Relaxed structures from a DFT study of NiCp2 adsorbed on hydroxylated monoclinic ZrO2(-111), with 4.5 bridging OH per nm²

They can include metastable forms and reference structures, such as a clean host or a free molecule. Learned potentials proposed many of the starting structures, and made any amorphous part.

A slab (C10H22NiO78Zr36, net moment 2 μB), relaxed in r2SCAN+rVV10 with the first 45 atoms held:
147
Lattice="11.9703 0 0 -4.9808 11.1149 0 0 0 31" pbc="T T F"
H 0.136 2.003 5.001
H 6.455 5.707 5.001
H 0.808 9.414 5
H 7.439 2.711 5.131
H 1.79 6.416 5.131
H -3.862 10.115 5.135
O -0.314 2.757 5.399
O 6.005 6.461 5.4
O 0.357 10.167 5.4
O 7.946 3.331 5.665
O 2.297 7.037 5.664
O -3.355 10.739 5.665
O 10.665 0.424 6.316
O 5.014 4.129 6.315
O -0.636 7.834 6.316
O 4.149 0.677 6.63
O 8.146 0.699 6.563
Zr 9.684 2.355 6.648
O -1.501 4.382 6.631
O 2.496 4.404 6.561
Zr 4.033 6.059 6.648
O -3.155 8.109 6.562
O 4.819 8.087 6.63
Zr -1.617 9.764 6.647
Zr 3.741 2.632 7.046
Zr -1.91 6.337 7.046
Zr 4.411 10.042 7.046
Zr 6.226 0.108 7.101
Zr 0.575 3.813 7.1
Zr 6.894 7.518 7.101
O 1.75 2.014 7.175
O 8.07 5.719 7.178
O 2.42 9.424 7.178
Zr 0.501 0.4 7.405
Zr 6.821 4.106 7.405
Zr 1.17 7.811 7.405
O 5.89 2.14 7.743
O 0.24 5.845 7.743
O 6.559 9.55 7.743
O -0.659 2.231 8.026
O 5.661 5.936 8.027
O 0.011 9.641 8.027
O 8.57 3.07 8.241
O 2.919 6.775 8.241
O -2.731 10.48 8.24
O 3.799 3.016 8.986
O -1.855 6.719 8.993
O 4.467 10.418 8.989
O 6.687 0.193 9.315
O 1.031 3.904 9.318
O 7.36 7.607 9.323
O 0.241 0.312 9.545
O 6.562 4.02 9.547
O 0.911 7.727 9.545
Zr 5.563 2.029 9.844
Zr 6.234 9.438 9.845
Zr -0.097 5.742 9.855
O 4.245 0.465 10.004
O -1.406 4.169 10.019
O 4.918 7.873 10.01
Zr -0.284 2.341 10.166
Zr 6.04 6.047 10.17
Zr 0.387 9.75 10.167
Zr 8.618 3.551 10.263
Zr 2.971 7.261 10.259
Zr -2.681 10.97 10.257
O 9.74 1.721 10.412
O 4.094 5.431 10.42
O -1.559 9.141 10.419
Zr 8.425 0.156 10.586
Zr 2.774 3.865 10.579
Zr -2.864 7.566 10.602
O 1.774 1.881 10.874
O 8.098 5.578 10.889
O 2.449 9.282 10.884
O 7.299 1.987 11.112
O 1.655 5.704 11.107
O -3.995 9.405 11.119
O 4.539 2.877 11.439
O 5.212 10.289 11.444
O -1.108 6.595 11.46
O -0.232 2.816 12.194
O 6.089 6.541 12.197
O 0.459 10.266 12.186
O 8.987 3.637 12.391
O 3.345 7.368 12.397
O -2.315 11.096 12.389
O 8.098 0.045 12.694
O 2.449 3.753 12.681
O -3.214 7.454 12.71
Zr 1.522 1.786 13.017
Zr 7.846 5.476 13.02
Zr 2.196 9.188 13.019
O 0.269 0.178 13.272
Zr 7.768 2.081 13.331
O 6.586 3.878 13.26
Zr 2.11 5.79 13.313
O 0.936 7.593 13.271
Zr -3.536 9.499 13.313
Zr 4.598 3.261 13.377
Zr -1.057 6.97 13.428
Zr 5.269 10.665 13.384
O -1.46 8.964 13.716
O 9.837 1.506 13.81
Zr -1.349 3.538 13.785
O 0.201 5.172 13.809
O 4.187 5.219 13.802
Zr 4.972 7.24 13.788
Zr -0.682 10.966 13.763
O 5.842 1.49 13.871
O 6.512 8.9 13.876
O 3.319 1.769 14.12
O -2.325 5.435 14.078
O 3.989 9.166 14.123
O 0.395 2.569 14.771
O 6.718 6.264 14.768
O 1.046 9.969 14.774
O 8.648 3.137 15.038
O 2.981 6.831 15.043
O -2.639 10.534 15.041
H 0.909 3.221 15.26
H 7.255 6.902 15.251
H 1.554 10.619 15.27
H 1.888 0.175 15.431
H 8.209 3.904 15.424
H 2.535 7.599 15.417
H -0.06 8.153 15.859
C -0.705 7.371 16.243
H -2.67 8.417 16.347
C -2.1 7.516 16.531
H 0.705 5.693 16.653
C -0.3 6.085 16.706
C -2.544 6.322 17.153
C -1.434 5.435 17.255
H 8.423 6.115 17.495
H -1.455 4.444 17.683
Ni -1.022 7.235 18.391
H -0.38 9.992 18.944
H 1.566 8.164 19.276
C -0.482 9.039 19.441
C 0.545 8.073 19.615
C -1.677 8.516 20.004
H -2.639 9.005 20.013
C -0.015 6.952 20.284
H 0.506 6.044 20.545
C -1.389 7.225 20.524
H -2.094 6.562 21.001

A slab (C10H22NiO78Zr36, net moment 2 μB), relaxed in r2SCAN+rVV10 with the first 45 atoms held:
147
Lattice="11.9703 0 0 -4.9808 11.1149 0 0 0 31" pbc="T T F"
H 0.136 2.003 5.001
H 6.455 5.707 5.001
H 0.808 9.414 5
H 7.439 2.711 5.131
H 1.79 6.416 5.131
H -3.862 10.115 5.135
O -0.314 2.757 5.399
O 6.005 6.461 5.4
O 0.357 10.167 5.4
O 7.946 3.331 5.665
O 2.297 7.037 5.664
O -3.355 10.739 5.665
O 10.665 0.424 6.316
O 5.014 4.129 6.315
O -0.636 7.834 6.316
O 4.149 0.677 6.63
O 8.146 0.699 6.563
Zr 9.684 2.355 6.648
O -1.501 4.382 6.631
O 2.496 4.404 6.561
Zr 4.033 6.059 6.648
O -3.155 8.109 6.562
O 4.819 8.087 6.63
Zr -1.617 9.764 6.647
Zr 3.741 2.632 7.046
Zr -1.91 6.337 7.046
Zr 4.411 10.042 7.046
Zr 6.226 0.108 7.101
Zr 0.575 3.813 7.1
Zr 6.894 7.518 7.101
O 1.75 2.014 7.175
O 8.07 5.719 7.178
O 2.42 9.424 7.178
Zr 0.501 0.4 7.405
Zr 6.821 4.106 7.405
Zr 1.17 7.811 7.405
O 5.89 2.14 7.743
O 0.24 5.845 7.743
O 6.559 9.55 7.743
O -0.659 2.231 8.026
O 5.661 5.936 8.027
O 0.011 9.641 8.027
O 8.57 3.07 8.241
O 2.919 6.775 8.241
O -2.731 10.48 8.24
O 3.799 3.015 8.986
O -1.854 6.719 8.992
O 4.467 10.418 8.989
O 6.687 0.193 9.315
O 1.032 3.904 9.318
O 7.36 7.607 9.323
O 0.241 0.312 9.545
O 6.563 4.02 9.547
O 0.911 7.727 9.545
Zr 5.564 2.029 9.844
Zr 6.234 9.438 9.845
Zr -0.097 5.742 9.855
O 4.246 0.465 10.004
O -1.406 4.168 10.018
O 4.918 7.873 10.01
Zr -0.283 2.341 10.166
Zr 6.04 6.046 10.17
Zr 0.387 9.75 10.167
Zr 8.618 3.551 10.263
Zr 2.971 7.261 10.258
Zr -2.68 10.97 10.257
O 9.741 1.721 10.412
O 4.095 5.431 10.42
O -1.558 9.141 10.419
Zr 8.425 0.156 10.586
Zr 2.774 3.865 10.579
Zr -2.864 7.566 10.602
O 1.775 1.88 10.874
O 8.098 5.577 10.889
O 2.449 9.282 10.884
O 7.299 1.987 11.112
O 1.656 5.704 11.107
O -3.994 9.405 11.119
O 4.54 2.877 11.439
O 5.213 10.289 11.444
O -1.107 6.595 11.459
O -0.231 2.815 12.194
O 6.09 6.541 12.197
O 0.46 10.265 12.186
O 8.988 3.637 12.391
O 3.346 7.368 12.397
O -2.314 11.096 12.389
O 8.099 0.045 12.694
O 2.449 3.753 12.681
O -3.213 7.454 12.711
Zr 1.522 1.786 13.016
Zr 7.847 5.475 13.02
Zr 2.197 9.188 13.018
O 0.27 0.178 13.272
Zr 7.769 2.08 13.331
O 6.586 3.877 13.26
Zr 2.111 5.79 13.312
O 0.937 7.593 13.268
Zr -3.535 9.499 13.313
Zr 4.599 3.261 13.376
Zr -1.056 6.97 13.428
Zr 5.27 10.665 13.384
O -1.459 8.964 13.717
O 9.838 1.506 13.81
Zr -1.349 3.538 13.785
O 0.202 5.171 13.807
O 4.188 5.219 13.802
Zr 4.972 7.24 13.788
Zr -0.681 10.966 13.763
O 5.842 1.49 13.871
O 6.513 8.899 13.876
O 3.32 1.769 14.12
O -2.324 5.435 14.078
O 3.99 9.166 14.123
O 0.396 2.569 14.771
O 6.719 6.264 14.768
O 1.047 9.968 14.773
O 8.649 3.137 15.038
O 2.983 6.831 15.042
O -2.639 10.534 15.041
H 7.255 6.904 15.25
H 0.91 3.22 15.26
H 1.556 10.618 15.27
H 1.887 0.175 15.431
H 8.21 3.903 15.424
H 2.538 7.6 15.418
H -0.022 8.131 15.845
C -0.674 7.358 16.235
H -2.628 8.424 16.328
C -2.068 7.519 16.521
H 0.721 5.671 16.663
C -0.28 6.072 16.711
C -2.522 6.335 17.154
C -1.42 5.439 17.266
H 8.443 6.141 17.498
H -1.45 4.452 17.704
Ni -0.993 7.251 18.381
H -0.695 10.06 18.968
H 1.498 8.51 19.12
C -0.633 9.093 19.444
C 0.525 8.273 19.523
C -1.704 8.401 20.069
C 0.169 7.074 20.195
H -2.721 8.752 20.155
H 0.825 6.241 20.396
C -1.21 7.152 20.532
H -1.784 6.39 21.035

A slab (C10H22NiO78Zr36, net moment 2 μB), relaxed in r2SCAN+rVV10 with the first 45 atoms held:
147
Lattice="11.9703 0 0 -4.9808 11.1149 0 0 0 31" pbc="T T F"
H 0.136 2.003 5.001
H 6.455 5.707 5.001
H 0.808 9.414 5
H 7.439 2.711 5.131
H 1.79 6.416 5.131
H -3.862 10.115 5.135
O -0.314 2.757 5.399
O 6.005 6.461 5.4
O 0.357 10.167 5.4
O 7.946 3.331 5.665
O 2.297 7.037 5.664
O -3.355 10.739 5.665
O 10.665 0.424 6.316
O 5.014 4.129 6.315
O -0.636 7.834 6.316
O 4.149 0.677 6.63
O 8.146 0.699 6.563
Zr 9.684 2.355 6.648
O -1.501 4.382 6.631
O 2.496 4.404 6.561
Zr 4.033 6.059 6.648
O -3.155 8.109 6.562
O 4.819 8.087 6.63
Zr -1.617 9.764 6.647
Zr 3.741 2.632 7.046
Zr -1.91 6.337 7.046
Zr 4.411 10.042 7.046
Zr 6.226 0.108 7.101
Zr 0.575 3.813 7.1
Zr 6.894 7.518 7.101
O 1.75 2.014 7.175
O 8.07 5.719 7.178
O 2.42 9.424 7.178
Zr 0.501 0.4 7.405
Zr 6.821 4.106 7.405
Zr 1.17 7.811 7.405
O 5.89 2.14 7.743
O 0.24 5.845 7.743
O 6.559 9.55 7.743
O -0.659 2.231 8.026
O 5.661 5.936 8.027
O 0.011 9.641 8.027
O 8.57 3.07 8.241
O 2.919 6.775 8.241
O -2.731 10.48 8.24
O 3.799 3.016 8.986
O -1.855 6.719 8.993
O 4.467 10.418 8.989
O 6.687 0.193 9.315
O 1.031 3.904 9.319
O 7.36 7.607 9.323
O 0.241 0.312 9.545
O 6.562 4.02 9.547
O 0.911 7.727 9.545
Zr 5.563 2.029 9.844
Zr 6.234 9.438 9.845
Zr -0.097 5.742 9.855
O 4.245 0.465 10.004
O -1.406 4.169 10.019
O 4.918 7.873 10.01
Zr -0.284 2.341 10.166
Zr 6.04 6.046 10.17
Zr 0.387 9.75 10.167
Zr 8.618 3.551 10.263
Zr 2.971 7.261 10.259
Zr -2.68 10.97 10.257
O 9.74 1.721 10.412
O 4.094 5.431 10.421
O -1.559 9.141 10.419
Zr 8.425 0.156 10.586
Zr 2.774 3.865 10.579
Zr -2.864 7.566 10.602
O 1.775 1.88 10.874
O 8.098 5.578 10.889
O 2.449 9.282 10.884
O 7.299 1.987 11.112
O 1.655 5.704 11.107
O -3.994 9.405 11.119
O 4.539 2.877 11.439
O 5.212 10.289 11.444
O -1.108 6.595 11.46
O -0.231 2.816 12.194
O 6.09 6.541 12.197
O 0.459 10.265 12.186
O 8.987 3.637 12.391
O 3.346 7.368 12.397
O -2.314 11.096 12.389
O 8.098 0.045 12.694
O 2.448 3.753 12.681
O -3.214 7.454 12.71
Zr 1.522 1.786 13.016
Zr 7.846 5.476 13.02
Zr 2.197 9.188 13.019
O 0.269 0.178 13.272
Zr 7.768 2.081 13.33
O 6.586 3.878 13.26
Zr 2.111 5.79 13.313
O 0.936 7.593 13.27
Zr -3.536 9.499 13.313
Zr 4.598 3.261 13.377
Zr -1.057 6.97 13.429
Zr 5.269 10.665 13.384
O -1.46 8.964 13.718
O 9.837 1.506 13.809
Zr -1.349 3.538 13.785
O 0.202 5.172 13.81
O 4.187 5.219 13.802
Zr 4.972 7.24 13.788
Zr -0.682 10.966 13.763
O 5.842 1.49 13.871
O 6.512 8.9 13.876
O 3.319 1.769 14.12
O -2.325 5.435 14.078
O 3.989 9.167 14.123
O 0.395 2.568 14.771
O 6.717 6.263 14.768
O 1.045 9.968 14.774
O 8.649 3.137 15.038
O 2.983 6.832 15.043
O -2.64 10.536 15.041
H 0.91 3.219 15.259
H 7.256 6.9 15.252
H 1.554 10.617 15.272
H 1.886 0.178 15.429
H 8.21 3.905 15.424
H 2.537 7.6 15.418
H -0.037 8.115 15.858
C -0.705 7.353 16.244
H -2.639 8.457 16.335
C -2.096 7.541 16.527
H 0.654 5.636 16.669
C -0.338 6.058 16.716
C -2.576 6.364 17.155
C -1.492 5.446 17.266
H 8.385 6.189 17.497
H -1.544 4.458 17.699
Ni -1.03 7.241 18.391
H -0.427 10.005 18.946
H 1.558 8.213 19.237
C -0.504 9.049 19.44
C 0.545 8.102 19.592
C -1.679 8.501 20.021
H -2.65 8.97 20.049
C 0.018 6.967 20.265
H 0.56 6.068 20.514
C -1.357 7.213 20.53
H -2.041 6.535 21.016

A slab (C10H22NiO78Zr36, net moment 2 μB), relaxed in r2SCAN+rVV10 with the first 45 atoms held:
147
Lattice="11.9703 0 0 -4.9808 11.1149 0 0 0 31" pbc="T T F"
H 0.136 2.003 5.001
H 6.455 5.707 5.001
H 0.808 9.414 5
H 7.439 2.711 5.131
H 1.79 6.416 5.131
H -3.862 10.115 5.135
O -0.314 2.757 5.399
O 6.005 6.461 5.4
O 0.357 10.167 5.4
O 7.946 3.331 5.665
O 2.297 7.037 5.664
O -3.355 10.739 5.665
O 10.665 0.424 6.316
O 5.014 4.129 6.315
O -0.636 7.834 6.316
O 4.149 0.677 6.63
O 8.146 0.699 6.563
Zr 9.684 2.355 6.648
O -1.501 4.382 6.631
O 2.496 4.404 6.561
Zr 4.033 6.059 6.648
O -3.155 8.109 6.562
O 4.819 8.087 6.63
Zr -1.617 9.764 6.647
Zr 3.741 2.632 7.046
Zr -1.91 6.337 7.046
Zr 4.411 10.042 7.046
Zr 6.226 0.108 7.101
Zr 0.575 3.813 7.1
Zr 6.894 7.518 7.101
O 1.75 2.014 7.175
O 8.07 5.719 7.178
O 2.42 9.424 7.178
Zr 0.501 0.4 7.405
Zr 6.821 4.106 7.405
Zr 1.17 7.811 7.405
O 5.89 2.14 7.743
O 0.24 5.845 7.743
O 6.559 9.55 7.743
O -0.659 2.231 8.026
O 5.661 5.936 8.027
O 0.011 9.641 8.027
O 8.57 3.07 8.241
O 2.919 6.775 8.241
O -2.731 10.48 8.24
O 3.797 3.008 8.989
O -1.852 6.721 8.986
O 4.466 10.424 8.993
O 6.69 0.197 9.324
O 1.037 3.898 9.314
O 7.351 7.61 9.319
O 0.242 0.317 9.545
O 6.561 4.017 9.546
O 0.912 7.724 9.547
Zr 5.564 2.029 9.845
Zr -0.087 5.734 9.844
Zr 6.223 9.447 9.856
O 4.248 0.463 10.01
O -1.405 4.17 10.004
O 4.913 7.874 10.019
Zr -0.283 2.34 10.167
Zr 6.036 6.046 10.167
Zr 0.389 9.752 10.169
Zr 8.62 3.56 10.257
Zr 2.967 7.256 10.263
Zr -2.68 10.966 10.258
O 9.742 1.731 10.419
O 4.09 5.426 10.413
O -1.556 9.136 10.42
Zr 8.437 0.156 10.602
Zr 2.774 3.861 10.586
Zr -2.877 7.57 10.579
O 1.779 1.872 10.884
O 8.094 5.585 10.874
O 2.447 9.282 10.889
O 7.306 1.995 11.119
O 1.648 5.691 11.111
O -3.996 9.409 11.108
O 4.542 2.879 11.444
O -1.112 6.582 11.439
O 5.212 10.3 11.461
O -0.211 2.855 12.186
O 6.088 6.522 12.194
O 0.438 10.246 12.196
O 8.986 3.686 12.389
O 3.336 7.342 12.391
O -2.306 11.073 12.397
O 8.086 0.044 12.71
O 2.447 3.75 12.694
O -3.202 7.458 12.681
Zr 1.526 1.778 13.019
Zr 7.841 5.491 13.017
Zr 2.195 9.18 13.02
O 0.266 0.183 13.272
Zr 7.764 2.09 13.313
O 6.589 3.883 13.271
Zr 2.117 5.785 13.33
O 0.935 7.582 13.26
Zr -3.54 9.495 13.314
Zr 4.599 3.255 13.383
Zr -1.052 6.966 13.376
Zr 5.262 10.675 13.429
O 9.84 1.555 13.718
Zr -1.352 3.556 13.764
O 4.186 5.211 13.81
Zr 4.97 7.243 13.785
O -1.464 8.924 13.802
O 6.521 8.877 13.813
Zr -0.679 10.945 13.788
O 5.842 1.49 13.876
O 0.191 5.194 13.871
O 3.319 1.757 14.123
O -2.332 5.474 14.12
O 3.994 9.14 14.077
O 0.375 2.558 14.774
O 6.715 6.273 14.771
O 1.066 9.969 14.767
O 8.66 3.127 15.04
O 2.997 6.842 15.038
O -2.668 10.536 15.043
H 1.606 10.606 15.249
H 0.884 3.207 15.271
H 7.23 6.924 15.259
H 1.868 0.19 15.418
H 8.206 3.884 15.429
H 2.559 7.61 15.423
H 11.259 0.692 15.868
C 5.599 11.052 16.249
H 8.661 1.066 16.329
C 9.19 0.142 16.523
H 6.933 9.317 16.679
C 5.946 9.752 16.721
C 3.71 10.085 17.145
C 4.781 9.153 17.262
H 2.697 9.923 17.481
H 4.714 8.165 17.692
Ni 5.257 10.937 18.395
H 10.782 2.591 18.987
H 0.838 0.838 19.235
C 10.731 1.626 19.467
C -0.169 0.699 19.596
C 9.573 1.043 20.049
H 8.592 1.491 20.092
C 6.323 10.659 20.257
H 6.887 9.768 20.488
C 4.946 10.871 20.536
H 4.281 10.17 21.017

The free adsorbate (C10H10Ni, net moment 2 μB), relaxed in r2SCAN+rVV10:
21
C10H10Ni
Ni 0 0 0
C 0.387 1.805 1.135
C -0.708 1.115 1.719
C -0.247 -0.158 2.148
C 1.135 -0.254 1.83
C 1.526 0.959 1.203
H 0.355 2.792 0.698
H -1.718 1.485 1.804
H -0.844 -0.924 2.617
H 1.77 -1.107 2.014
H 2.511 1.19 0.829
C -1.577 -0.772 -1.271
C -0.587 -1.776 -1.096
C 0.636 -1.284 -1.627
C 0.401 0.024 -2.13
C -0.966 0.34 -1.911
H -2.607 -0.836 -0.957
H -0.733 -2.735 -0.625
H 1.581 -1.804 -1.63
H 1.137 0.671 -2.583
H -1.452 1.269 -2.167
